Relaxed point defects in KLiSi2Ge4P6 (Pm)

Each is one defect in a periodic cell, named by the atoms that it adds and removes. Nearby atoms may have rearranged, and its site needn't be the most stable one. Unless it was free, the lattice is the bulk crystal's, which may come from another functional.

One interstitial Si atom (Ge16K4Li4P24Si9, charge +1, atomic moments summing to 0.4 μB), loosely relaxed in r2SCAN:
57
Lattice="8.5643 -7.2067 -0.0017 -8.5643 -7.2067 0.0017 7.1597 0 -10.47" pbc="T T T"
Si 5.613 -10.804 -9.702
Si 5.556 -7.204 -9.616
Si 14.129 -7.206 -9.596
Si 5.56 -3.606 -9.628
K 1.897 -8.987 -9.463
K 10.464 -9.003 -9.363
K 1.895 -5.384 -9.376
K 10.462 -5.422 -9.373
P 7.715 -10.835 -8.934
P -0.864 -7.181 -8.899
P 7.693 -7.209 -8.939
P 7.702 -3.627 -8.949
P 4.18 -10.792 -7.942
P 4.143 -7.203 -7.863
P 4.169 -3.597 -7.864
P 12.734 -7.207 -7.832
Ge -1.252 -9.031 -7.486
Ge 7.337 -9.023 -7.455
Ge 7.286 -5.425 -7.451
Ge -1.268 -5.389 -7.403
Ge 4.924 -12.564 -6.531
Ge 4.967 -8.999 -6.537
Ge 4.95 -5.402 -6.548
Ge 4.983 -1.815 -6.532
P 9.281 -9.029 -6.144
P 0.71 -5.399 -6.138
P 9.221 -5.408 -6.113
P 0.642 -9.055 -6.036
Si 2.656 -10.375 -5.887
Si 8.987 -7.253 -4.792
Si 0.472 -3.604 -4.773
Si 0.285 -10.881 -4.719
Si 0.481 -7.157 -4.747
Li -3.988 -7.273 -4.398
Li 4.599 -7.119 -4.394
Li 4.53 -3.613 -4.428
Li 4.699 -10.824 -4.213
P -1.455 -7.185 -3.579
P 7.089 -7.235 -3.562
P -1.556 -10.824 -3.47
P 10.773 -7.229 -3.452
P -1.423 -3.609 -3.524
P 2.143 -10.782 -3.439
P 2.248 -7.196 -3.403
P 2.224 -3.602 -3.4
Ge -0.721 -8.983 -2.232
Ge 7.862 -9.001 -2.204
Ge -0.693 -5.416 -2.199
Ge 7.847 -5.45 -2.213
Ge 1.8 -12.653 -1.936
Ge 1.778 -8.983 -1.899
Ge 1.82 -5.401 -1.886
Ge 1.803 -1.793 -1.908
P -2.201 -8.995 -0.41
P 6.353 -9.001 -0.383
P -2.227 -5.409 -0.399
P 6.356 -5.417 -0.39

One interstitial Si atom (Ge16K4Li4P24Si9, charge +3, atomic moments summing to 0.5 μB), relaxed in r2SCAN:
57
Lattice="8.5643 -7.2067 -0.0017 -8.5643 -7.2067 0.0017 7.1597 0 -10.47" pbc="T T T"
Si 14.115 -7.2 -9.652
Si 5.519 -10.801 -9.623
Si 5.516 -7.215 -9.622
Si 5.553 -3.611 -9.647
K 1.893 -9.009 -9.439
K 10.426 -5.478 -9.369
K 1.862 -5.333 -9.367
K 10.433 -9.009 -9.338
P -0.871 -7.156 -8.984
P 7.695 -3.654 -8.984
P 7.616 -10.785 -8.843
P 7.614 -7.232 -8.844
P 4.073 -10.869 -7.88
P 4.073 -7.153 -7.876
P 12.727 -7.207 -7.882
P 4.164 -3.605 -7.878
Ge 7.323 -1.801 -7.587
Ge -1.292 -5.414 -7.412
Ge 7.274 -5.396 -7.413
Ge 7.298 -9.008 -7.332
Ge 4.826 -9.012 -6.665
Ge 4.997 -1.801 -6.614
Ge 4.929 -12.635 -6.522
Ge 4.931 -5.386 -6.521
P 0.696 -5.392 -6.158
P 9.263 -5.418 -6.159
P 0.669 -9.008 -6.119
P 9.266 -9.008 -6.1
Si 2.873 -9.008 -5.032
Si 0.364 -10.856 -4.823
Si 0.363 -7.161 -4.823
Si 9.033 -7.197 -4.764
Si 0.47 -3.613 -4.763
Li -3.988 -7.427 -4.471
Li 4.575 -3.386 -4.475
Li 4.752 -11.628 -3.984
Li 4.754 -6.392 -3.985
P 2.241 -10.728 -3.565
P 2.24 -7.289 -3.564
P -1.469 -10.817 -3.535
P -1.47 -7.197 -3.534
P 7.151 -7.192 -3.521
P -1.414 -3.615 -3.521
P 10.824 -7.228 -3.423
P 2.26 -3.584 -3.422
Ge -0.651 -12.597 -2.197
Ge -0.722 -9.007 -2.211
Ge 7.861 -9.008 -2.193
Ge -0.652 -5.416 -2.198
Ge 1.906 -12.643 -1.932
Ge 1.806 -9.009 -1.914
Ge 1.904 -5.375 -1.931
Ge 1.798 -1.803 -1.872
P -2.243 -9.008 -0.407
P 6.328 -9.01 -0.408
P -2.208 -5.416 -0.422
P 6.357 -5.393 -0.423

One interstitial Si atom (Ge16K4Li4P24Si9, charge -1, atomic moments summing to 0.5 μB), relaxed in r2SCAN:
57
Lattice="8.5643 -7.2067 -0.0017 -8.5643 -7.2067 0.0017 7.1597 0 -10.47" pbc="T T T"
Si 5.508 -10.755 -9.626
Si 14.071 -7.262 -9.629
Si 5.573 -7.193 -9.583
Si 5.571 -3.619 -9.582
K 1.894 -9.002 -9.388
K 10.458 -9.015 -9.388
K 1.866 -5.406 -9.329
K 10.419 -5.405 -9.272
P 7.644 -10.795 -8.901
P -0.921 -7.222 -8.9
P 7.693 -7.2 -8.854
P 7.691 -3.611 -8.854
P 12.702 -7.246 -7.851
P 4.137 -10.772 -7.849
P 4.17 -7.197 -7.818
P 4.169 -3.614 -7.816
Ge -1.271 -9.009 -7.374
Ge 7.296 -9.008 -7.375
Ge -1.307 -5.406 -7.435
Ge 7.314 -5.406 -7.348
Ge 4.908 -12.613 -6.558
Ge 4.935 -8.989 -6.465
Ge 4.932 -1.821 -6.464
Ge 4.944 -5.406 -6.446
P 0.744 -8.98 -6.161
P 9.309 -9.035 -6.162
P 0.667 -5.405 -6.149
P 9.331 -5.405 -6.132
Si 0.579 -10.785 -4.793
Si 0.453 -7.201 -4.79
Si 9.142 -7.231 -4.794
Si 0.453 -3.608 -4.79
Li 4.66 -10.776 -4.403
Li -3.903 -7.24 -4.4
Li 4.72 -6.908 -3.838
Li 4.719 -3.894 -3.839
P -1.316 -10.807 -3.59
P 7.248 -7.208 -3.589
P -1.436 -7.213 -3.533
P 2.241 -7.218 -3.467
P -1.437 -3.598 -3.536
P 2.241 -3.593 -3.467
P 2.338 -10.781 -3.429
P 2.338 -0.03 -3.43
Ge -0.565 -12.609 -2.263
Ge -0.658 -9.009 -2.206
Ge 7.905 -9.01 -2.209
Ge -0.685 -5.404 -2.179
Ge 1.926 -12.613 -1.955
Ge 1.919 -5.406 -1.97
Ge 1.864 -8.992 -1.922
Ge 1.863 -1.819 -1.922
P 4.617 -5.4 -1.77
Si 6.408 -5.404 -0.502
P 6.363 -9.071 -0.403
P -2.201 -8.947 -0.4
P -2.204 -5.406 -0.356

One interstitial P atom (Ge16K4Li4P25Si8, charge +1), loosely relaxed in r2SCAN:
57
Lattice="8.5643 -7.2067 -0.0017 -8.5643 -7.2067 0.0017 7.1597 0 -10.47" pbc="T T T"
Si 5.504 -10.752 -9.598
Si 5.484 -7.155 -9.606
Si 14.127 -7.151 -9.595
Si 5.563 -3.545 -9.626
K 1.847 -8.935 -9.477
K 10.39 -8.942 -9.32
K 10.406 -5.402 -9.333
K 1.83 -5.259 -9.316
P 7.612 -10.733 -8.854
P 7.605 -7.183 -8.885
P -0.875 -7.118 -8.884
P 7.692 -3.552 -8.941
P 4.068 -10.761 -7.867
P 4.062 -7.136 -7.865
P 4.153 -3.519 -7.88
P 12.716 -7.175 -7.846
Ge 7.256 -12.544 -7.379
Ge -1.224 -8.963 -7.43
Ge 7.158 -8.965 -7.382
Ge 7.249 -5.34 -7.45
Ge 4.901 -5.335 -6.558
Ge 4.887 -12.543 -6.536
Ge 4.811 -8.95 -6.516
Ge 5.002 -1.767 -6.544
P 9.149 -8.974 -6.164
P 9.212 -5.324 -6.158
P 0.731 -8.98 -6.098
P 0.679 -5.363 -6.116
Si 8.955 -7.148 -4.873
Si 0.387 -10.777 -4.754
Si 0.458 -7.166 -4.757
Si 0.44 -3.564 -4.765
Li -3.815 -7.143 -4.494
Li 4.55 -7.095 -4.405
Li 4.541 -3.475 -4.442
Li 4.512 -10.837 -4.314
P 2.357 -0.371 -3.965
P 7.107 -7.124 -3.569
P -1.528 -10.718 -3.543
P -1.453 -7.155 -3.538
P -1.469 -3.561 -3.539
P 2.219 -7.165 -3.396
P 2.225 -3.661 -3.384
P 2.091 -10.839 -3.252
Ge -0.746 -8.943 -2.177
Ge 7.793 -8.939 -2.247
Ge -0.734 -5.362 -2.183
Ge 7.707 -5.306 -2.213
Ge 1.713 -1.754 -2.133
Ge 1.763 -8.928 -1.862
Ge -5.565 -6.689 -1.913
Ge 1.766 -5.417 -1.854
P 1.366 -12.134 -1.626
P -2.274 -8.964 -0.387
P 6.362 -8.938 -0.391
P 6.289 -5.366 -0.359
P -2.25 -5.336 -0.382

One interstitial P atom (Ge16K4Li4P25Si8, charge +3), loosely relaxed in r2SCAN:
57
Lattice="8.5643 -7.2067 -0.0017 -8.5643 -7.2067 0.0017 7.1597 0 -10.47" pbc="T T T"
Si 5.445 -10.811 -9.692
Si 5.581 -7.206 -9.645
Si 14.146 -7.208 -9.646
Si 5.567 -3.603 -9.584
K 1.911 -9.044 -9.321
K 10.475 -5.373 -9.322
K 10.653 -8.867 -9.138
K 2.09 -5.549 -9.143
P 7.616 -10.81 -9.04
P -0.819 -7.204 -9.013
P 7.745 -7.21 -9.013
P 7.72 -3.605 -8.931
P 4.204 -10.811 -7.854
P 4.26 -7.267 -7.839
P 12.825 -7.148 -7.84
P 4.228 -3.604 -7.777
Ge -1.208 -8.977 -7.479
Ge 7.442 -8.946 -7.457
Ge -1.121 -5.468 -7.457
Ge 7.354 -5.437 -7.48
Ge 5.089 -12.578 -6.55
Ge 5.087 -9.043 -6.549
Ge 5.051 -5.461 -6.521
Ge 5.053 -1.747 -6.522
P 0.728 -8.976 -6.146
P 9.373 -9.005 -6.071
P 0.81 -5.409 -6.071
P 9.291 -5.439 -6.146
Si 0.314 -10.811 -4.92
Si 0.456 -7.218 -4.716
Si 9.02 -7.195 -4.715
Si 0.457 -3.604 -4.721
Li 4.362 -3.604 -4.605
Li 4.656 -10.811 -4.418
Li 4.507 -7.258 -4.42
Li -4.057 -7.158 -4.419
P -1.681 -10.809 -3.765
P 2.115 -10.812 -3.578
P 7.033 -7.294 -3.611
P -1.531 -7.121 -3.613
P -1.479 -3.604 -3.538
P 2.2 -3.602 -3.33
P 2.192 -14.381 -3.203
P 2.19 -7.241 -3.204
Ge -1.092 -9.023 -2.366
Ge 7.471 -5.389 -2.367
Ge 7.801 -9.026 -2.182
Ge -0.765 -5.391 -2.181
Ge 1.318 -12.448 -2.134
Ge 1.319 -9.174 -2.135
Ge 1.715 -5.363 -1.778
Ge 1.716 -1.843 -1.776
P 1.837 -10.81 -0.363
P -2.33 -8.986 -0.403
P 6.315 -9.016 -0.364
P -2.248 -5.396 -0.362
P 6.233 -5.428 -0.405

One interstitial P atom (Ge16K4Li4P25Si8, charge -1), loosely relaxed in r2SCAN:
57
Lattice="8.5643 -7.2067 -0.0017 -8.5643 -7.2067 0.0017 7.1597 0 -10.47" pbc="T T T"
Si 5.569 -7.209 -9.678
Si 5.555 -3.529 -9.682
Si 5.535 -10.783 -9.632
Si 14.091 -7.157 -9.633
K 1.894 -8.903 -9.463
K 10.445 -9.009 -9.435
K 10.426 -5.36 -9.369
K 1.762 -5.354 -9.252
P 7.653 -10.777 -8.897
P -0.915 -7.161 -8.906
P 7.685 -7.178 -8.928
P 7.678 -3.555 -8.94
P 4.143 -7.156 -7.956
P 4.139 -3.568 -7.953
P 4.129 -10.772 -7.874
P 12.692 -7.161 -7.869
Ge 7.277 -5.363 -7.461
Ge -1.289 -8.965 -7.425
Ge 7.276 -8.971 -7.418
Ge -1.301 -5.368 -7.386
Ge 4.897 -8.954 -6.568
Ge 4.914 -5.365 -6.611
Ge 4.901 -1.772 -6.56
Ge 4.891 -12.568 -6.472
P 0.719 -8.989 -6.192
P 9.279 -8.947 -6.182
P 0.726 -5.364 -6.17
P 9.237 -5.365 -6.164
Si 0.435 -10.772 -4.806
Si 0.556 -7.186 -4.831
Si 9.001 -7.16 -4.802
Si 0.541 -3.546 -4.826
Li 4.636 -7.314 -4.464
Li 4.629 -3.546 -4.499
Li 4.683 -11.249 -3.59
P -1.5 -10.727 -3.614
P 7.066 -7.201 -3.613
P -1.318 -7.142 -3.583
Li -3.863 -6.946 -3.591
P -1.337 -3.586 -3.578
P 2.339 -7.214 -3.496
P 2.33 -3.51 -3.501
P 2.176 -10.804 -3.42
P 10.739 -7.12 -3.409
Ge -0.457 -5.362 -2.292
Ge 7.752 -5.36 -2.287
Ge -0.675 -8.973 -2.246
Ge 7.882 -8.961 -2.249
Ge 2.013 -5.359 -2.023
Ge 1.829 -1.755 -1.951
Ge 1.663 -12.557 -1.863
Ge 1.839 -8.973 -1.95
P -3.909 -5.502 -1.469
P 6.34 -8.943 -0.452
P -2.025 -5.384 -0.543
P -2.216 -8.997 -0.448
P 6.293 -5.366 -0.413

One interstitial P atom (Ge16K4Li4P25Si8, charge -3), loosely relaxed in r2SCAN:
57
Lattice="8.5643 -7.2067 -0.0017 -8.5643 -7.2067 0.0017 7.1597 0 -10.47" pbc="T T T"
Si 14.297 -7.281 -9.767
Si 5.731 -7.131 -9.763
Si 5.439 -3.602 -9.747
Si 5.627 -10.809 -9.608
K 10.455 -9.034 -9.371
K 1.891 -5.377 -9.371
K 1.91 -8.995 -9.314
K 10.475 -5.417 -9.315
P 7.604 -3.602 -9.029
P 7.728 -10.809 -8.81
P 7.783 -7.286 -8.834
P -0.78 -7.125 -8.832
P 4.279 -7.219 -7.998
P 12.844 -7.194 -8.002
P 4.205 -10.809 -7.853
P 4.139 -3.602 -7.898
Ge -1.249 -9.004 -7.485
Ge 7.316 -5.406 -7.486
Ge 7.367 -9.011 -7.311
Ge -1.197 -5.4 -7.308
Ge 4.958 -5.429 -6.617
Ge 4.958 -1.776 -6.616
Ge 4.957 -12.642 -6.538
Ge 4.957 -8.977 -6.537
P 0.684 -9.024 -6.128
P 9.379 -9.021 -6.077
P 0.815 -5.391 -6.076
P 9.248 -5.389 -6.129
Si 0.383 -10.809 -4.78
Si 0.479 -7.201 -4.764
Si 9.043 -7.211 -4.764
Si 0.602 -3.603 -4.703
Li 4.569 -3.606 -4.49
Li -3.978 -7.162 -4.419
Li 4.588 -7.25 -4.419
Li 4.654 -10.807 -4.012
P -1.542 -10.809 -3.587
P -1.454 -7.193 -3.571
P 7.11 -7.218 -3.571
P -1.357 -3.601 -3.637
P 2.176 -10.81 -3.482
P 2.227 -7.218 -3.376
P 10.792 -7.194 -3.377
P 2.318 -3.604 -3.291
Ge -0.742 -9.028 -2.244
Ge 7.789 -9.016 -2.194
Ge -0.775 -5.394 -2.195
Ge 7.822 -5.383 -2.245
Ge 1.78 -12.561 -1.91
Ge 1.781 -9.058 -1.91
Ge 1.755 -5.442 -1.837
Ge 1.756 -1.764 -1.838
P 4.661 -10.81 -1.463
P 6.029 -9.172 -0.631
P -2.53 -5.246 -0.626
P -2.152 -9.014 -0.363
P 6.412 -5.397 -0.365

One interstitial P atom (Ge16K4Li4P25Si8, charge +2, atomic moments summing to 0.5 μB), loosely relaxed in r2SCAN:
57
Lattice="8.5643 -7.2067 -0.0017 -8.5643 -7.2067 0.0017 7.1597 0 -10.47" pbc="T T T"
Si 5.43 -10.811 -9.673
Si 5.573 -7.207 -9.643
Si 14.137 -7.207 -9.645
Si 5.574 -3.604 -9.604
K 1.892 -9.027 -9.35
K 10.456 -5.388 -9.352
K 10.62 -8.875 -9.183
K 2.055 -5.539 -9.183
P 7.567 -10.81 -8.958
P -0.842 -7.199 -8.973
P 7.722 -7.215 -8.975
P 7.716 -3.603 -8.927
P 4.15 -10.811 -7.854
P 4.232 -7.247 -7.847
P 12.797 -7.167 -7.848
P 4.222 -3.604 -7.808
Ge -1.221 -8.991 -7.458
Ge 7.343 -5.423 -7.461
Ge 7.372 -8.952 -7.425
Ge -1.191 -5.462 -7.424
Ge 5.016 -12.587 -6.538
Ge 5.015 -9.033 -6.538
Ge 5.028 -5.443 -6.527
Ge 5.028 -1.765 -6.527
P 0.726 -8.986 -6.141
P 9.323 -9.015 -6.106
P 0.76 -5.399 -6.105
P 9.29 -5.428 -6.143
Si 0.359 -10.811 -4.868
Si 0.462 -7.207 -4.745
Si 9.026 -7.207 -4.747
Si 0.445 -3.604 -4.747
Li 4.425 -3.604 -4.561
Li 4.605 -10.811 -4.392
Li -4.02 -7.19 -4.42
Li 4.544 -7.224 -4.421
P -1.623 -10.81 -3.716
P 7.053 -7.281 -3.613
P -1.511 -7.134 -3.612
P 2.125 -10.811 -3.49
P -1.478 -3.604 -3.543
P 2.205 -3.604 -3.381
P 2.212 -7.199 -3.304
P 10.776 -7.216 -3.307
Ge -0.99 -9.013 -2.338
Ge 7.575 -5.401 -2.34
Ge 7.825 -9.02 -2.201
Ge -0.74 -5.394 -2.199
Ge 1.428 -12.535 -2.045
Ge 1.427 -9.086 -2.046
Ge 1.753 -5.368 -1.839
Ge 1.754 -1.839 -1.84
P -2.311 -8.987 -0.413
P 6.333 -9.015 -0.381
P -2.231 -5.399 -0.38
P 6.254 -5.428 -0.415
P 1.733 -10.81 -0.321

One interstitial P atom (Ge16K4Li4P25Si8, charge -2, atomic moments summing to 0.4 μB), relaxed in r2SCAN:
57
Lattice="8.5643 -7.2067 -0.0017 -8.5643 -7.2067 0.0017 7.1597 0 -10.47" pbc="T T T"
Si 5.644 -7.191 -9.728
Si 14.208 -7.221 -9.731
Si 5.488 -3.603 -9.684
Si 5.589 -10.809 -9.617
K 10.445 -9.035 -9.362
K 1.881 -5.376 -9.361
K 1.895 -9.001 -9.338
K 10.46 -5.411 -9.34
P 7.64 -3.603 -8.966
P 7.7 -10.809 -8.857
P 7.736 -7.258 -8.878
P -0.828 -7.154 -8.876
P 4.224 -7.22 -7.961
P 12.788 -7.192 -7.964
P 4.18 -10.81 -7.853
P 4.149 -3.603 -7.872
Ge -1.262 -8.996 -7.462
Ge 7.303 -5.416 -7.463
Ge 7.333 -9.01 -7.36
Ge -1.231 -5.402 -7.357
Ge 4.952 -5.435 -6.592
Ge 4.952 -1.77 -6.592
Ge 4.944 -12.629 -6.529
Ge 4.944 -8.99 -6.529
P 0.687 -9.016 -6.144
P 9.341 -9.01 -6.118
P 0.777 -5.401 -6.116
P 9.252 -5.396 -6.145
Si 0.399 -10.809 -4.796
Si 0.475 -7.203 -4.78
Si 9.039 -7.208 -4.781
Si 0.583 -3.603 -4.751
Li 4.591 -3.603 -4.472
Li -3.974 -7.188 -4.424
Li 4.591 -7.224 -4.425
Li 4.659 -10.808 -3.905
P -1.517 -10.809 -3.59
P -1.448 -7.191 -3.57
P 7.116 -7.221 -3.571
P -1.355 -3.603 -3.63
P 2.179 -10.809 -3.478
P 2.234 -7.217 -3.408
P 10.798 -7.194 -3.409
P 2.315 -3.603 -3.355
Ge -0.728 -9.024 -2.247
Ge 7.841 -9.018 -2.225
Ge -0.723 -5.395 -2.223
Ge 7.837 -5.388 -2.248
Ge 1.795 -12.575 -1.923
Ge 1.794 -9.043 -1.922
Ge 1.798 -5.43 -1.881
Ge 1.797 -1.776 -1.883
P 4.733 -10.807 -1.3
P 6.18 -9.136 -0.551
P -2.383 -5.28 -0.548
P -2.183 -9.028 -0.394
P 6.381 -5.383 -0.396

K in place of one Ge atom (Ge15K5Li4P24Si8, charge +1, atomic moments summing to 1.1 μB), relaxed in r2SCAN:
56
Lattice="8.5643 -7.2067 -0.0017 -8.5643 -7.2067 0.0017 7.1597 0 -10.47" pbc="T T T"
Si 5.56 -10.79 -9.622
Si 5.547 -7.177 -9.646
Si 14.124 -7.227 -9.624
Si 5.548 -3.634 -9.645
K 1.888 -8.974 -9.361
K 10.453 -9.043 -9.362
K 1.915 -5.404 -9.403
P 7.695 -10.806 -8.943
P -0.869 -7.21 -8.943
P 7.684 -7.177 -8.937
P 7.685 -3.63 -8.935
K 10.455 -5.405 -8.81
P 4.151 -7.209 -7.89
P 12.757 -7.219 -7.85
P 4.154 -3.6 -7.888
P 4.191 -10.796 -7.848
Ge -1.252 -9.028 -7.466
Ge 7.311 -8.986 -7.469
Ge -1.237 -5.405 -7.454
Ge 7.269 -5.404 -7.411
Ge 4.984 -8.995 -6.561
Ge 4.913 -5.407 -6.563
Ge 4.986 -1.813 -6.56
Ge 5 -12.611 -6.531
P 0.69 -9.03 -6.158
P 9.254 -8.986 -6.16
P 0.719 -5.405 -6.158
P 9.193 -5.405 -6.052
Si 0.404 -7.216 -4.826
Si 0.404 -3.594 -4.827
Si 0.419 -10.79 -4.744
Si 8.984 -7.227 -4.745
Li 4.645 -7.28 -4.538
Li 4.646 -3.531 -4.541
Li 4.597 -10.808 -4.369
Li -3.967 -7.209 -4.368
P 2.27 -3.344 -3.653
P 2.267 -7.462 -3.648
P -1.494 -10.792 -3.535
P -1.441 -7.158 -3.53
P 7.071 -7.228 -3.536
P -1.439 -3.651 -3.529
P 2.202 -10.844 -3.384
P 10.767 -7.171 -3.385
Ge -0.743 -8.98 -2.224
Ge 7.823 -9.037 -2.222
Ge -0.472 -5.406 -2.171
Ge 7.804 -5.406 -2.219
Ge 1.73 -12.611 -1.854
Ge 1.759 -8.987 -1.927
Ge 1.761 -1.824 -1.93
K 3.157 -5.4 -1.534
P -2.187 -5.405 -0.464
P -2.226 -8.997 -0.396
P 6.339 -9.021 -0.397
P 6.328 -5.405 -0.368

K in place of one Ge atom (Ge15K5Li4P24Si8, charge +3), relaxed in r2SCAN:
56
Lattice="8.5643 -7.2067 -0.0017 -8.5643 -7.2067 0.0017 7.1597 0 -10.47" pbc="T T T"
Si 5.573 -10.815 -9.618
Si 5.605 -7.27 -9.616
Si 14.136 -7.198 -9.619
Si 5.605 -3.534 -9.618
K 1.936 -8.989 -9.361
K 10.502 -9.022 -9.361
K 1.931 -5.401 -9.379
P 7.727 -10.801 -8.979
P -0.838 -7.211 -8.976
P 7.74 -7.181 -8.93
K 10.605 -5.403 -8.867
P 7.739 -3.625 -8.932
P 4.188 -7.197 -7.889
P 4.192 -3.61 -7.887
P 4.248 -10.781 -7.808
P 12.812 -7.231 -7.81
Ge -1.19 -9.007 -7.473
Ge 7.375 -9.007 -7.473
Ge -1.187 -5.402 -7.491
Ge 7.32 -5.402 -7.409
Ge 5.058 -8.955 -6.558
Ge 4.968 -5.405 -6.564
Ge 5.058 -1.849 -6.556
Ge 5.084 -12.609 -6.524
P 0.765 -5.404 -6.183
P 0.74 -9.032 -6.142
P 9.305 -8.979 -6.144
P 9.257 -5.404 -6.065
Si 0.478 -7.194 -4.846
Si 0.478 -3.612 -4.848
Si 0.43 -10.797 -4.736
Si 8.997 -7.216 -4.736
Li 4.425 -10.74 -4.573
Li -4.139 -7.271 -4.57
Li 4.634 -7.173 -4.459
Li 4.632 -3.634 -4.459
P -1.524 -7.312 -3.701
P -1.524 -3.491 -3.704
P 2.278 -7.421 -3.59
P 2.276 -3.39 -3.59
P -1.486 -10.82 -3.537
P 7.079 -7.189 -3.537
P 2.213 -10.851 -3.368
P 10.779 -7.164 -3.367
Ge -1.436 -5.4 -2.495
Ge -0.776 -9.02 -2.212
Ge 7.787 -8.99 -2.214
Ge 7.797 -5.401 -2.176
Ge 1.717 -8.959 -1.898
Ge 1.715 -1.85 -1.898
Ge 1.722 -12.61 -1.787
K 1.666 -5.403 -1.099
P -2.247 -9.015 -0.392
P 6.315 -8.997 -0.395
P -2.099 -5.404 -0.351
P 6.285 -5.403 -0.365

K in place of one Ge atom (Ge15K5Li4P24Si8, charge -1), relaxed in r2SCAN:
56
Lattice="8.5643 -7.2067 -0.0017 -8.5643 -7.2067 0.0017 7.1597 0 -10.47" pbc="T T T"
Si 5.478 -7.16 -9.672
Si 5.478 -3.644 -9.67
Si 5.541 -10.794 -9.639
Si 14.105 -7.221 -9.643
K 1.857 -8.983 -9.39
K 10.421 -9.028 -9.391
K 1.853 -5.402 -9.388
P 7.632 -7.165 -8.976
P 7.632 -3.643 -8.975
P 7.672 -10.81 -8.943
P -0.893 -7.203 -8.944
K 10.472 -5.403 -8.747
P 4.193 -10.789 -7.85
P 4.109 -7.219 -7.899
P 12.758 -7.222 -7.853
P 4.107 -3.586 -7.898
Ge -1.266 -9.039 -7.482
Ge 7.295 -8.974 -7.482
Ge -1.227 -5.404 -7.428
Ge 7.219 -5.404 -7.439
Ge 4.978 -8.979 -6.56
Ge 4.864 -5.403 -6.58
Ge 4.981 -1.825 -6.562
Ge 4.997 -12.609 -6.524
P 0.67 -9.03 -6.17
P 9.232 -8.985 -6.172
P 0.736 -5.403 -6.152
P 9.125 -5.403 -6.069
Si 0.4 -10.787 -4.759
Si 0.504 -7.219 -4.789
Si 8.963 -7.227 -4.762
Si 0.506 -3.587 -4.787
Li 4.572 -7.258 -4.491
Li 4.574 -3.544 -4.493
Li 4.589 -10.76 -4.357
Li -3.974 -7.248 -4.356
P 2.303 -7.334 -3.575
P -1.425 -7.16 -3.568
P -1.426 -3.643 -3.569
P 2.305 -3.473 -3.575
P -1.509 -10.78 -3.541
P 7.053 -7.236 -3.545
P 2.169 -10.854 -3.401
P 10.733 -7.157 -3.405
Ge -0.714 -8.965 -2.24
Ge 7.852 -9.047 -2.242
Ge 7.773 -5.406 -2.229
Ge -0.54 -5.402 -2.129
Ge 1.813 -8.983 -1.982
Ge 1.814 -1.821 -1.984
Ge 1.707 -12.61 -1.891
K 2.653 -5.403 -1.287
P -2.353 -5.401 -0.456
P -2.235 -8.999 -0.421
P 6.327 -9.015 -0.425
P 6.272 -5.404 -0.384

K in place of one Ge atom (Ge15K5Li4P24Si8, charge -3), relaxed in r2SCAN:
56
Lattice="8.5643 -7.2067 -0.0017 -8.5643 -7.2067 0.0017 7.1597 0 -10.47" pbc="T T T"
Si 5.372 -10.894 -9.584
Si 5.531 -7.253 -9.615
Si 13.932 -7.165 -9.587
Si 5.532 -3.599 -9.614
K 1.823 -9.013 -9.378
K 10.391 -9.043 -9.382
K 1.84 -5.425 -9.405
K 10.388 -5.425 -9.246
P 7.548 -10.849 -8.904
P -1.02 -7.21 -8.904
P 7.646 -7.245 -8.867
P 7.646 -3.607 -8.864
P 4.121 -7.231 -7.87
P 4.121 -3.622 -7.87
P 4.066 -10.782 -7.768
P 12.628 -7.278 -7.77
Ge 7.255 -9.051 -7.379
Ge -1.312 -9.006 -7.377
Ge -1.347 -5.427 -7.4
Ge 7.259 -5.427 -7.382
Ge 4.865 -12.634 -6.522
Ge 4.892 -5.427 -6.522
Ge 4.895 -1.865 -6.451
Ge 4.897 -8.988 -6.45
P 0.697 -9.022 -6.14
P 9.267 -9.041 -6.147
P 0.644 -5.428 -6.135
P 9.22 -5.424 -6.108
Si 0.456 -7.233 -4.766
Si 0.457 -3.622 -4.77
Si 0.379 -10.826 -4.738
Si 8.947 -7.235 -4.748
Li 4.648 -11.139 -4.27
Li 4.643 -7.323 -4.293
Li -3.907 -6.89 -4.265
Li 4.646 -3.503 -4.289
P -1.475 -10.853 -3.562
P 2.296 -10.71 -3.587
P 7.092 -7.211 -3.574
P 2.3 -0.139 -3.593
P -1.446 -7.214 -3.531
P -1.442 -3.643 -3.53
P 2.213 -7.212 -3.382
P 2.216 -3.642 -3.388
Ge 3.294 -12.631 -2.473
Ge -0.768 -9.099 -2.267
Ge 7.801 -8.962 -2.273
Ge -0.702 -5.43 -2.204
Ge 1.779 -1.778 -1.954
Ge 1.771 -9.076 -1.946
Ge 1.793 -5.424 -1.87
K 0.315 -12.641 -1.55
P -2.263 -9.034 -0.392
P 6.305 -9.026 -0.397
P -2.194 -5.426 -0.369
P 6.086 -5.425 -0.296
